Relaxed structures from a DFT study of interstitial H in amorphous InGaZnO4 (cooled at 3 K/ps)

They can include metastable forms and reference structures, such as a clean host or a free molecule. Learned potentials proposed many of the starting structures, and made any amorphous part.

A periodic cell (Ga24HIn24O96Zn24, charge +1), relaxed in r2SCAN:
169
Lattice="12.8569 0 0 0 12.8569 0 0 0 12.8569" pbc="T T T"
O 3.866 12.646 0.13
Ga 9.637 7.383 0.159
O 9.765 9.184 0.23
Ga 2.577 1.181 0.254
In 8.092 2.959 0.283
O 1.137 12.715 0.316
Zn 2.375 11.141 0.356
Zn 10.228 0.014 0.554
O 6.473 4.477 0.732
O 6.63 9.296 0.71
O 10.95 6.314 0.885
Zn 12.812 6.844 0.852
O 3.813 7.149 0.89
Ga 4.685 4.063 0.996
O 8.021 6.873 1.025
Zn 4.326 9.014 0.999
O 0.074 8.763 1.063
In 5.555 0.553 1.195
O 4.19 2.22 1.207
Zn 0.358 3.581 1.181
O 1.128 5.364 1.325
Zn 7.542 10.943 1.367
In 11.114 10.174 1.485
O 7.202 1.714 1.743
O 1.553 2.072 1.677
O 9.349 3.983 1.743
O 9.288 11.635 1.766
O 2.802 10.218 2.042
O 11.274 0.769 2.055
Ga 6.782 8.134 2.206
In 0.397 0.244 2.311
Zn 10.467 2.465 2.345
O 6.059 11.757 2.305
In 7.762 5.226 2.428
Ga 10.864 5.325 2.487
O 3.964 4.563 2.601
O 12.824 11.042 2.701
O 11.875 3.763 2.804
O 5.035 8.802 2.828
In 1.208 9.135 2.784
In 4.16 6.729 3.01
In 3.049 2.586 3.107
Ga 1.247 5.697 3.09
O 6.302 6.545 3.137
O 8.065 8.982 3.218
In 4.423 10.933 3.249
O 3.525 0.074 3.417
O 2.151 7.276 3.38
O 10.836 9.395 3.408
Zn 9.615 12.676 3.382
Ga 7.429 2.202 3.478
O 12.344 6.288 3.471
O 9.488 6.051 3.554
O 9.199 1.76 3.805
Zn 9.698 7.983 3.837
O 7.07 3.936 3.942
O 1.644 4.164 4.076
O 0.901 1.065 4.281
O 6.349 1.243 4.6
Ga 7.698 10.058 4.616
In 11.909 10.598 4.688
Zn 12.705 3.744 4.769
O 8.437 11.743 4.78
O 11.016 12.519 4.792
O 0.488 8.911 4.879
O 5.924 10.702 4.912
Zn 6.112 5.339 4.954
O 3.722 2.614 5.103
O 4.254 5.995 5.112
In 2.529 12.775 5.188
O 3.27 10.514 5.329
Zn 3.022 4.446 5.437
In 12.516 7.036 5.434
Ga 12.419 0.619 5.48
Zn 9.721 2.466 5.482
Zn 9.469 5.829 5.55
O 0.812 11.529 5.543
O 10.516 7.481 5.722
Ga 5.397 2.304 5.778
O 11.745 2.394 5.768
In 6.707 12.419 5.901
Ga 1.648 9.857 6.045
O 7.507 6.237 6.149
O 8.173 9.086 6.106
O 12.848 5.172 6.249
O 5.273 8.297 6.344
Ga 4.774 10.032 6.282
O 9.423 4.112 6.38
Zn 9.737 12.048 6.379
O 5.854 3.917 6.585
Ga 3.957 6.903 6.743
O 2.546 8.141 6.794
O 11.04 10.585 6.752
Ga 6.984 7.859 6.876
O 9.583 1.175 7.048
Zn 9.977 8.945 6.984
O 5.918 1.1 7.125
O 2.877 0.315 7.171
O 2.887 5.092 7.268
O 12.371 0.25 7.359
In 7.718 4.542 7.469
O 8.068 11.786 7.503
O 5.338 11.18 7.57
O 0.735 9.881 7.703
In 11.32 2.145 7.886
Zn 4.492 4.191 8.042
Zn 1.336 0.898 8.114
In 0.965 4.937 8.11
O 5.117 6.327 8.109
Ga 12.334 11.263 8.095
H 6.396 2.567 8.412
Ga 1.662 8.399 8.419
In 4.507 0.334 8.549
In 8.087 0.815 8.452
O 0.436 2.688 8.494
O 0.557 6.995 8.598
O 7.272 8.363 8.631
O 7.282 2.812 8.744
O 10.147 8.2 8.736
O 4.002 2.43 8.909
In 6.963 10.602 8.94
O 8.541 5.595 9.026
Ga 8.66 7.381 9.418
O 2.827 9.403 9.387
O 1.048 12.245 9.36
O 10.262 2.862 9.546
Zn 11.71 7.375 9.491
O 6.425 12.786 9.577
O 11.489 11.165 9.711
Ga 5.134 6.358 9.944
O 5.272 4.505 10.048
Ga 2.303 11.057 9.954
O 1.583 4.503 10.144
O 11.637 5.495 10.1
Zn 9.867 4.699 10.232
O 3.796 12.089 10.223
O 8.894 0.463 10.365
O 8.383 10.25 10.524
Zn 6.879 3.571 10.562
O 5.688 9.991 10.551
In 0.484 2.604 10.667
In 3.506 3.443 10.662
O 3.559 6.983 10.699
O 11.973 1.095 10.842
Zn 4.089 8.836 10.758
Ga 10.218 1.624 10.918
In 10.355 9.939 11.003
O 11.766 8.425 11.103
Ga 7.221 0.398 11.189
Ga 0.225 5.373 11.222
O 6.261 7.068 11.181
O 8.868 7.399 11.284
In 12.732 12.079 11.277
O 2.295 1.953 11.469
O 8.391 4.361 11.531
O 1.334 10.535 11.516
In 7.222 8.917 11.634
Ga 4.872 11.451 11.636
O 6.663 2.044 11.769
Zn 0.54 8.829 11.933
O 1.137 6.813 11.974
O 12.651 3.846 12.198
Zn 7.268 5.854 12.261
O 3.855 10.02 12.323
O 3.601 4.579 12.427
Ga 2.96 6.333 12.373
O 6.489 12.119 12.427
O 11.207 11.4 12.537
O 9.718 1.71 12.667

A periodic cell (Ga24HIn24O96Zn24, charge +1), relaxed in HSE06:
169
Lattice="12.8569 0 0 0 12.8569 0 0 0 12.8569" pbc="T T T"
O 3.869 12.672 0.13
Ga 9.634 7.387 0.156
O 9.805 9.178 0.234
Ga 2.571 1.192 0.273
In 8.082 2.961 0.273
Zn 2.389 11.163 0.369
O 1.146 12.728 0.351
Zn 10.246 0.021 0.571
O 6.472 4.481 0.725
O 6.662 9.291 0.692
Zn 12.808 6.843 0.849
O 10.945 6.317 0.881
O 3.811 7.153 0.884
Ga 4.689 4.07 0.986
O 8.025 6.873 1.015
Zn 4.306 9.017 0.995
O 0.081 8.76 1.075
In 5.547 0.552 1.205
O 4.193 2.231 1.235
Zn 0.351 3.585 1.183
O 1.118 5.363 1.333
Zn 7.548 10.945 1.367
In 11.124 10.178 1.492
O 7.183 1.727 1.737
O 1.56 2.083 1.702
O 9.327 3.983 1.734
O 9.299 11.637 1.772
O 2.809 10.206 2.042
O 11.289 0.786 2.059
Ga 6.785 8.144 2.194
In 0.393 0.242 2.32
O 6.052 11.75 2.286
Zn 10.456 2.471 2.358
In 7.751 5.232 2.41
Ga 10.849 5.329 2.474
O 3.955 4.597 2.575
O 12.831 11.038 2.703
O 11.856 3.775 2.808
O 5.043 8.811 2.814
In 1.214 9.142 2.782
In 4.162 6.747 2.999
In 3.041 2.664 3.092
Ga 1.245 5.713 3.087
O 6.296 6.554 3.11
O 8.05 8.993 3.225
In 4.436 10.919 3.253
O 2.156 7.285 3.356
O 10.837 9.414 3.41
Zn 9.605 12.674 3.396
Ga 7.43 2.215 3.468
O 9.477 6.062 3.529
O 12.34 6.281 3.472
O 3.554 12.852 3.475
O 9.195 1.767 3.808
Zn 9.692 8 3.825
O 7.053 3.947 3.914
O 1.636 4.188 4.08
O 0.898 1.012 4.289
O 6.385 1.254 4.615
Ga 7.686 10.062 4.626
In 11.921 10.595 4.688
Zn 12.691 3.775 4.78
O 8.423 11.745 4.795
O 11.019 12.506 4.793
Zn 6.108 5.345 4.946
O 0.486 8.886 4.873
O 5.921 10.714 4.925
O 3.747 2.65 5.052
O 4.255 6.018 5.107
In 2.511 12.715 5.196
Zn 3.033 4.463 5.431
In 12.488 7.032 5.414
O 3.26 10.476 5.366
Ga 12.405 0.623 5.479
Zn 9.725 2.453 5.501
Zn 9.433 5.837 5.52
O 0.812 11.479 5.559
O 10.503 7.475 5.699
Ga 5.396 2.306 5.759
O 11.753 2.397 5.781
In 6.701 12.427 5.913
O 8.166 9.085 6.103
Ga 1.64 9.811 6.058
O 7.489 6.243 6.155
O 9.386 4.118 6.345
O 12.851 5.2 6.265
Ga 4.777 10.039 6.297
O 5.27 8.307 6.368
Zn 9.735 12.033 6.378
O 5.855 3.91 6.585
Ga 3.962 6.905 6.748
O 11.038 10.575 6.748
O 2.533 8.114 6.821
Ga 6.98 7.867 6.881
Zn 9.975 8.931 6.977
O 5.889 1.103 7.111
O 9.606 1.166 7.068
O 2.885 0.327 7.155
O 2.89 5.072 7.266
O 12.382 0.236 7.35
In 7.714 4.544 7.457
O 8.061 11.797 7.508
O 5.354 11.18 7.578
O 0.713 9.847 7.71
In 11.344 2.115 7.899
Zn 4.494 4.172 8.045
Zn 1.345 0.881 8.114
In 0.984 4.946 8.109
O 5.103 6.327 8.116
Ga 12.33 11.243 8.09
H 6.434 2.523 8.339
Ga 1.655 8.388 8.441
In 4.507 0.343 8.544
In 8.12 0.803 8.467
O 0.435 2.672 8.513
O 7.283 8.372 8.628
O 7.296 2.791 8.707
O 0.583 6.971 8.663
O 10.142 8.138 8.701
O 3.984 2.418 8.929
In 6.968 10.609 8.945
O 8.516 5.581 9.024
Ga 8.654 7.368 9.416
O 2.804 9.409 9.404
O 1.048 12.233 9.363
Zn 11.704 7.369 9.503
O 10.292 2.839 9.551
O 6.436 12.801 9.565
O 11.476 11.182 9.706
Ga 5.13 6.346 9.945
O 5.257 4.496 10.043
Ga 2.306 11.065 9.973
O 1.58 4.492 10.133
O 11.62 5.503 10.136
Zn 9.861 4.683 10.219
O 3.807 12.09 10.213
O 8.896 0.466 10.376
Zn 6.877 3.557 10.527
O 5.7 9.999 10.55
O 8.392 10.233 10.52
In 0.486 2.597 10.674
In 3.495 3.44 10.664
O 3.579 6.995 10.714
Zn 4.092 8.854 10.749
O 11.984 1.092 10.883
Ga 10.227 1.616 10.931
In 10.357 9.96 11.02
O 11.783 8.48 11.069
Ga 7.212 0.414 11.182
Ga 0.232 5.367 11.212
O 6.283 7.062 11.15
O 8.875 7.41 11.28
In 12.725 12.07 11.266
O 2.289 1.971 11.494
O 8.379 4.349 11.519
O 1.335 10.558 11.534
In 7.219 8.909 11.616
Ga 4.878 11.463 11.632
O 6.668 2.056 11.756
O 1.137 6.803 11.977
Zn 0.535 8.842 11.95
O 12.67 3.843 12.191
Zn 7.279 5.853 12.251
O 3.866 10.04 12.318
O 3.609 4.585 12.416
Ga 2.962 6.335 12.37
O 6.477 12.143 12.416
O 11.218 11.403 12.542
O 9.703 1.706 12.668

A periodic cell (Ga24HIn24O96Zn24, charge -1), relaxed in r2SCAN:
169
Lattice="12.8569 0 0 0 12.8569 0 0 0 12.8569" pbc="T T T"
Ga 9.619 7.356 0.133
Ga 2.518 1.14 0.227
In 8.01 2.972 0.204
O 9.773 9.147 0.208
Zn 2.43 11.074 0.236
O 1.18 12.606 0.38
Zn 10.27 12.818 0.52
O 6.425 4.475 0.691
O 6.659 9.257 0.663
O 10.946 6.339 0.919
Zn 12.819 6.856 0.872
O 3.823 7.129 0.884
In 5.547 0.55 1.021
Ga 4.655 4.014 0.981
O 7.997 6.827 0.974
Zn 4.355 8.996 0.988
O 0.1 8.764 1.103
O 4.132 2.177 1.169
Zn 0.342 3.587 1.183
Zn 7.517 10.965 1.248
O 1.12 5.367 1.364
In 11.107 10.118 1.492
O 7.126 1.734 1.693
O 1.496 2.051 1.665
O 9.299 3.953 1.661
O 9.274 11.607 1.748
O 11.269 0.79 2.008
O 2.81 10.19 1.994
Ga 6.79 8.109 2.169
O 6.018 11.77 2.194
In 0.384 0.216 2.324
Zn 10.435 2.481 2.308
In 7.752 5.2 2.396
Ga 10.883 5.366 2.521
O 3.953 4.518 2.593
O 12.81 11.024 2.723
O 11.835 3.78 2.812
O 5.051 8.786 2.811
In 1.225 9.162 2.841
In 4.162 6.682 2.953
In 3.015 2.524 3.076
Ga 1.247 5.706 3.124
O 6.295 6.521 3.113
O 8.079 8.924 3.192
In 4.414 10.949 3.191
Zn 9.641 12.684 3.346
O 3.45 0.042 3.356
Ga 7.411 2.174 3.423
O 2.17 7.282 3.408
O 10.815 9.39 3.442
O 12.35 6.315 3.509
O 9.475 6.021 3.569
O 9.187 1.766 3.762
O 7.011 3.902 3.889
Zn 9.702 7.955 3.894
O 1.627 4.15 4.07
O 0.895 1.073 4.271
Ga 7.759 10.092 4.519
O 6.386 1.212 4.592
In 11.913 10.609 4.706
Zn 12.681 3.768 4.775
O 5.965 10.706 4.824
O 8.473 11.765 4.751
O 11.027 12.539 4.772
O 3.739 2.514 5.032
Zn 6.114 5.276 4.965
O 0.472 8.942 4.979
O 4.217 5.945 5.081
In 2.519 12.762 5.173
O 3.282 10.509 5.317
Ga 12.428 0.64 5.488
Zn 9.669 2.48 5.468
Zn 3.003 4.335 5.451
In 12.54 7.058 5.489
O 0.819 11.521 5.517
Zn 9.465 5.791 5.611
Ga 5.422 2.287 5.74
O 11.714 2.416 5.743
O 10.513 7.45 5.77
In 6.742 12.395 5.882
O 8.29 9.142 6.017
O 7.473 6.245 6.106
Ga 1.65 9.898 6.22
Ga 4.82 10.054 6.199
O 12.796 5.176 6.256
O 5.398 8.32 6.295
O 9.256 4.085 6.357
Zn 9.781 12.104 6.417
Ga 3.982 7.11 6.461
O 5.731 3.904 6.589
O 2.491 8.203 6.683
Ga 7.149 7.914 6.793
O 11.105 10.624 6.776
O 9.558 1.211 7.035
Zn 10.066 8.988 6.997
O 2.885 0.218 7.141
O 5.895 1.072 7.105
O 12.332 0.293 7.335
O 2.746 4.468 7.298
O 5.44 11.143 7.498
O 8.094 11.87 7.497
In 7.618 4.615 7.611
In 11.31 2.111 7.86
Zn 4.344 3.688 8.037
O 1.019 10.285 7.957
In 0.901 4.823 8.127
Ga 12.396 11.424 8.124
In 7.891 1.005 8.339
O 3.97 6.759 8.261
Zn 1.718 1.15 8.387
In 4.515 0.165 8.501
O 0.388 2.678 8.548
O 7.448 8.398 8.544
H 6.336 5.909 8.585
O 0.754 6.929 8.582
Ga 2.372 7.765 8.58
O 7.502 2.947 8.809
O 8.971 5.708 8.796
O 10.32 8.369 8.794
In 7.075 10.632 8.93
O 3.58 2.102 9.009
Ga 8.849 7.419 9.366
Zn 11.911 7.443 9.45
O 2.971 9.265 9.373
O 1.076 12.48 9.48
Ga 2.131 10.899 9.603
O 6.381 12.738 9.569
O 10.622 2.853 9.723
Ga 5.094 6.245 9.736
O 11.529 11.26 9.735
O 4.993 4.338 9.895
O 3.717 11.868 10.048
O 11.655 5.567 10.073
O 8.844 0.488 10.2
O 1.479 4.481 10.207
Zn 9.873 4.665 10.169
Zn 6.703 3.454 10.447
O 5.755 9.955 10.48
O 8.443 10.223 10.533
In 0.184 2.648 10.707
In 3.282 3.388 10.699
O 3.554 6.916 10.73
Zn 4.178 8.761 10.781
Ga 10.161 1.518 10.925
In 10.435 9.94 10.964
Ga 7.242 0.389 11.14
O 6.165 7.031 11.085
O 11.801 8.391 11.133
O 11.895 1.058 11.29
Ga 0.181 5.42 11.252
O 8.839 7.345 11.251
In 12.831 12.086 11.317
O 8.279 4.334 11.405
O 1.37 10.475 11.378
O 2.029 1.985 11.545
Ga 4.851 11.416 11.471
In 7.227 8.851 11.569
O 6.542 1.985 11.755
Zn 0.577 8.835 11.945
O 1.14 6.82 12.017
Zn 7.21 5.836 12.161
O 12.516 3.946 12.266
O 3.933 9.988 12.305
O 6.5 12.065 12.34
O 3.55 4.537 12.447
Ga 2.963 6.303 12.373
O 9.463 1.537 12.616
O 11.274 11.332 12.56
O 3.864 12.668 12.796

A periodic cell (Ga24HIn24O96Zn24, charge -1), relaxed in HSE06:
169
Lattice="12.8569 0 0 0 12.8569 0 0 0 12.8569" pbc="T T T"
Ga 9.623 7.363 0.131
Ga 2.521 1.149 0.247
In 8.012 2.969 0.201
O 9.811 9.146 0.216
Zn 2.439 11.095 0.243
O 1.18 12.625 0.396
Zn 10.282 12.834 0.533
O 6.691 9.254 0.645
O 6.43 4.476 0.686
O 10.944 6.336 0.913
Zn 12.818 6.855 0.868
O 3.82 7.13 0.878
In 5.544 0.548 1.035
Ga 4.665 4.023 0.97
O 8.007 6.83 0.967
Zn 4.331 8.995 0.981
O 0.108 8.762 1.111
O 4.142 2.188 1.197
Zn 0.333 3.587 1.193
Zn 7.528 10.964 1.252
O 1.104 5.362 1.374
In 11.123 10.128 1.492
O 7.12 1.736 1.688
O 1.51 2.057 1.69
O 9.279 3.949 1.662
O 9.287 11.616 1.749
O 11.286 0.807 2.01
O 2.814 10.179 1.993
Ga 6.795 8.119 2.156
O 6.019 11.762 2.179
In 0.381 0.215 2.33
Zn 10.427 2.487 2.329
In 7.744 5.208 2.379
Ga 10.877 5.372 2.514
O 3.943 4.553 2.564
O 12.821 11.021 2.724
O 11.82 3.791 2.821
O 5.058 8.798 2.795
In 1.229 9.168 2.837
In 4.165 6.699 2.942
In 3.012 2.608 3.063
Ga 1.246 5.719 3.123
O 6.288 6.533 3.082
O 8.065 8.938 3.198
In 4.431 10.933 3.187
Ga 7.414 2.188 3.414
O 2.174 7.29 3.382
O 10.82 9.407 3.434
Zn 9.627 12.68 3.36
O 3.484 12.818 3.416
O 9.467 6.035 3.543
O 12.348 6.31 3.51
O 9.183 1.77 3.77
O 6.994 3.914 3.855
Zn 9.698 7.973 3.873
O 1.625 4.172 4.078
O 0.89 1.023 4.277
Ga 7.74 10.086 4.537
O 6.417 1.223 4.599
In 11.919 10.603 4.703
Zn 12.674 3.789 4.792
O 5.954 10.711 4.838
O 8.458 11.755 4.763
O 11.025 12.524 4.774
O 3.765 2.55 4.981
Zn 6.107 5.271 4.962
O 0.466 8.921 4.973
O 4.216 5.969 5.079
In 2.5 12.703 5.18
O 3.264 10.47 5.371
Ga 12.414 0.635 5.49
Zn 9.675 2.47 5.491
Zn 3.022 4.349 5.454
In 12.515 7.054 5.471
O 0.809 11.482 5.534
Zn 9.423 5.803 5.577
Ga 5.421 2.281 5.725
O 10.502 7.448 5.744
O 11.724 2.413 5.762
In 6.738 12.4 5.883
O 8.268 9.132 6.024
O 7.45 6.252 6.11
Ga 1.636 9.861 6.239
Ga 4.819 10.064 6.22
O 9.212 4.095 6.315
O 12.804 5.199 6.27
O 5.38 8.33 6.322
Zn 9.774 12.095 6.418
Ga 3.969 7.118 6.469
O 5.727 3.894 6.576
O 2.45 8.157 6.703
Ga 7.128 7.913 6.81
O 11.096 10.611 6.769
Zn 10.056 8.972 6.987
O 2.902 0.248 7.122
O 5.883 1.063 7.089
O 9.57 1.206 7.052
O 12.329 0.272 7.332
O 2.747 4.446 7.3
O 5.452 11.146 7.508
O 8.082 11.88 7.5
In 7.616 4.61 7.601
In 11.33 2.076 7.877
Zn 4.355 3.682 8.04
O 1.009 10.283 7.968
In 0.919 4.814 8.126
Ga 12.378 11.398 8.111
In 7.896 1.006 8.339
O 3.973 6.755 8.265
Zn 1.737 1.145 8.394
In 4.518 0.164 8.492
O 7.451 8.402 8.55
O 0.388 2.671 8.564
H 6.335 5.896 8.566
O 0.772 6.89 8.643
Ga 2.374 7.743 8.603
O 7.475 2.939 8.78
O 8.945 5.696 8.806
O 10.318 8.326 8.767
In 7.081 10.644 8.936
O 3.595 2.096 9.024
Ga 8.844 7.41 9.365
O 2.948 9.262 9.374
Zn 11.904 7.428 9.462
O 1.092 12.485 9.498
Ga 2.128 10.902 9.616
O 6.382 12.75 9.558
O 10.596 2.837 9.696
Ga 5.096 6.243 9.738
O 11.531 11.255 9.734
O 4.99 4.342 9.896
O 3.73 11.862 10.038
O 11.645 5.567 10.111
O 8.831 0.501 10.203
O 1.486 4.461 10.204
Zn 9.875 4.656 10.161
Zn 6.718 3.461 10.433
O 5.769 9.965 10.478
O 8.453 10.207 10.526
In 0.217 2.627 10.718
In 3.291 3.388 10.697
O 3.569 6.932 10.735
Zn 4.178 8.786 10.766
Ga 10.16 1.523 10.917
In 10.437 9.954 10.978
Ga 7.225 0.41 11.129
O 6.183 7.027 11.066
O 11.807 8.424 11.114
O 11.898 1.053 11.248
Ga 0.194 5.4 11.247
O 8.846 7.36 11.251
In 12.827 12.083 11.308
O 8.28 4.329 11.409
O 1.369 10.488 11.393
Ga 4.856 11.425 11.468
O 2.052 1.999 11.566
In 7.225 8.846 11.551
O 6.551 2.004 11.748
O 1.142 6.803 12.018
Zn 0.571 8.84 11.953
Zn 7.226 5.84 12.157
O 12.542 3.922 12.258
O 3.944 10.005 12.3
O 6.481 12.093 12.326
O 3.563 4.542 12.435
Ga 2.97 6.305 12.364
O 9.476 1.55 12.609
O 11.282 11.342 12.561
O 3.863 12.687 12.811

A periodic cell (Ga24HIn24O96Zn24, charge -1), relaxed in r2SCAN:
169
Lattice="12.8569 0 0 0 12.8569 0 0 0 12.8569" pbc="T T T"
O 9.697 1.772 0.068
O 3.835 12.671 0.108
Ga 2.508 1.197 0.237
In 7.971 2.987 0.24
Ga 9.615 7.343 0.152
O 9.792 9.133 0.197
Zn 2.406 11.15 0.395
O 1.156 12.681 0.39
Zn 10.262 12.819 0.544
O 6.406 4.504 0.732
O 6.638 9.295 0.699
O 10.951 6.32 0.892
Zn 12.818 6.831 0.868
O 3.847 7.162 0.866
Ga 4.626 4.062 0.984
O 7.982 6.875 0.993
Zn 4.338 9.041 1.027
O 0.087 8.744 1.063
In 5.48 0.556 1.215
O 4.116 2.235 1.194
Zn 0.338 3.602 1.189
Zn 7.525 10.962 1.349
O 1.136 5.377 1.357
In 11.111 10.132 1.471
O 7.085 1.772 1.7
O 1.498 2.087 1.687
O 9.292 4.055 1.671
O 9.284 11.595 1.73
O 11.283 0.705 2.069
Zn 10.42 2.44 2.132
O 2.82 10.21 2.073
Ga 6.768 8.146 2.206
In 0.402 0.222 2.345
O 6.013 11.735 2.269
In 7.724 5.245 2.415
Ga 10.808 5.298 2.471
O 3.915 4.571 2.589
O 12.823 11.005 2.683
O 11.813 3.733 2.759
In 1.206 9.138 2.791
O 5.04 8.825 2.853
In 4.144 6.731 2.995
In 2.985 2.589 3.107
Ga 1.212 5.701 3.123
O 6.27 6.555 3.125
O 8.03 8.966 3.252
In 4.426 10.949 3.32
Zn 9.653 12.687 3.335
O 3.485 0.086 3.399
Ga 7.42 2.235 3.43
O 2.143 7.275 3.371
O 10.875 9.332 3.384
O 9.45 6.068 3.533
O 12.304 6.245 3.507
O 9.196 1.783 3.634
Zn 9.667 7.993 3.842
O 7.045 3.96 3.928
O 1.593 4.162 4.098
O 0.903 1.073 4.298
O 6.261 1.278 4.465
Ga 7.616 10.007 4.679
In 11.925 10.566 4.667
O 8.517 11.605 4.67
Zn 12.63 3.714 4.762
O 11.051 12.496 4.766
O 0.492 8.865 4.893
Zn 6.089 5.332 4.969
O 5.966 10.885 5.005
O 3.645 2.627 5.099
O 4.225 5.998 5.101
In 2.531 12.778 5.203
O 3.322 10.523 5.33
Zn 9.684 2.414 5.423
O 0.861 11.459 5.44
Ga 12.406 0.642 5.483
Zn 2.978 4.469 5.452
Zn 9.396 5.848 5.529
In 12.464 7.023 5.463
Ga 5.337 2.285 5.703
O 10.468 7.48 5.729
O 11.675 2.361 5.774
In 7.01 12.655 5.85
Ga 1.683 9.842 6.021
O 8.078 9.001 6.144
O 0.001 5.154 6.245
O 7.455 6.2 6.184
O 5.269 8.363 6.199
O 9.391 4.105 6.272
Ga 4.839 10.127 6.324
Zn 9.727 11.956 6.254
O 8.755 0.989 6.36
O 5.803 3.886 6.568
Ga 3.98 6.966 6.699
O 11.045 10.528 6.711
O 2.55 8.161 6.797
O 5.791 1.085 7.033
Ga 6.848 7.781 6.987
Zn 9.872 8.953 6.978
O 2.871 0.234 7.189
O 12.466 0.174 7.312
O 2.941 5.082 7.312
In 7.728 4.444 7.429
O 8.199 11.651 7.571
O 0.764 9.919 7.695
O 5.265 11.074 7.779
In 11.227 2.015 8.012
Zn 4.433 3.95 8
O 5.233 6.587 8.042
Ga 12.312 11.249 8.046
In 0.97 4.919 8.09
Zn 1.391 0.928 8.165
H 6.653 2.23 8.186
Ga 1.663 8.426 8.419
In 4.573 0.249 8.517
In 8.624 0.707 8.48
O 0.406 2.65 8.494
O 0.552 7.011 8.513
O 7.404 2.676 8.653
O 10.139 8.233 8.732
O 7.304 8.36 8.689
O 3.852 2.316 8.94
O 8.583 5.546 8.973
In 7.006 10.616 8.97
Ga 8.69 7.332 9.394
Zn 11.742 7.464 9.442
O 2.807 9.415 9.421
O 1.091 12.312 9.449
O 6.591 12.822 9.474
O 11.472 11.252 9.669
O 5.193 4.485 9.865
Ga 5.131 6.353 9.857
O 10.763 3.047 10.036
Ga 2.339 11.094 9.977
O 1.515 4.54 10.125
O 11.587 5.69 10.207
O 3.857 12.095 10.243
Zn 9.869 4.754 10.311
Zn 6.812 3.506 10.394
O 8.959 0.577 10.584
In 3.397 3.425 10.639
O 3.569 6.991 10.638
O 5.723 9.984 10.592
O 8.401 10.263 10.588
In 0.268 2.675 10.662
Zn 4.122 8.847 10.74
O 11.877 8.568 11.002
In 10.378 9.97 10.979
Ga 7.181 0.452 11.137
O 6.231 7.038 11.145
Ga 10.284 1.713 11.182
Ga 0.21 5.449 11.232
O 12.002 1.08 11.31
O 8.869 7.334 11.267
In 12.763 12.06 11.288
O 2.138 2.022 11.501
O 8.272 4.336 11.458
O 1.383 10.557 11.545
In 7.244 8.871 11.625
O 6.56 2.085 11.703
Ga 4.895 11.441 11.663
O 1.179 6.854 11.989
Zn 0.601 8.849 11.96
O 12.643 3.96 12.243
Zn 7.206 5.829 12.241
Ga 3.001 6.367 12.329
O 3.87 10.014 12.336
O 3.619 4.606 12.367
O 6.476 12.179 12.415
O 11.227 11.349 12.532
